Trigonal LuNiF6 from first principles

LuNiF6 was derived from InRhF6 (R-3; itself a constructed crystal) by replacing In by Lu, then replacing Rh by Ni.

Method
The geometry is from PBEsol (our DFT code, 420 eV cutoff) under symmetry constraints. Single-point runs followed with PBEsol+U (VASP; U = 4 eV on Co d, U = 6.2 eV on Ni d). Values from the machine-learned potential PET-OMat-S follow a separate relaxation.

Computing times, on virtual CPUs of a shared AMD EPYC server
Method | k-points | One run
PBEsol (our DFT code) | 8×8×8 | 64 s on 1 CPU
PBEsol+U (VASP) | 8×8×8 | not given
r2SCAN (our DFT code) | 8×8×8 | 66 s on 1 CPU
TM (VASP) | 8×8×8 | not given
HSE06 (VASP) | 4×4×4 | not given
PET-OMat-S | n/a | under 1 s on 1 CPU
One run is the wall time to compute the 8-atom cell from scratch, at fixed geometry with those k-points, plus any analysis of its bands, orbitals and charges, which differs between methods.

Bulk LuNiF6 was computed with parallel spins. At its relaxed geometry under PBEsol, the lower of two antiparallel starts ends within 15 meV per magnetic atom, so the true order is left open.

Structure
data_LuNiF6
_symmetry_space_group_name_H-M 'R-3'
_symmetry_Int_Tables_number 148
_cell_length_a 5.302
_cell_length_b 5.302
_cell_length_c 13.783
_cell_angle_alpha 90
_cell_angle_beta 90
_cell_angle_gamma 120
loop_
_atom_site_label
_atom_site_fract_x
_atom_site_fract_y
_atom_site_fract_z
F1 0.0251 0.4083 0.2449
Ni1 0 0 0.5
Lu1 0 0 0

Properties
Property | Method and value
Band gap (eV) | PBEsol gives 0.00, PBEsol+U gives 1.93
Formation energy (eV/atom) | PBEsol gives −2.744
Spin moment per atom (μB) | PBEsol gives 0.12, PBEsol+U gives 0.38
Volume per atom (Å³) | PBEsol gives 13.98, PET-OMat-S gives 15.04
Bulk modulus (GPa) | PBEsol gives 15, PET-OMat-S gives 17

It has no band gap in PBEsol, and the states at the Fermi level are mainly Ni d and F p. The hybrid HSE06 in our DFT code has no result, as its electronic state failed the program's own checks. PBEsol+DMFT in the program w2dynamics has no result, as its moments came out too far above those with which the cell was relaxed.

Stability
At 0 K, PBEsol finds no imaginary vibration at the zone centre.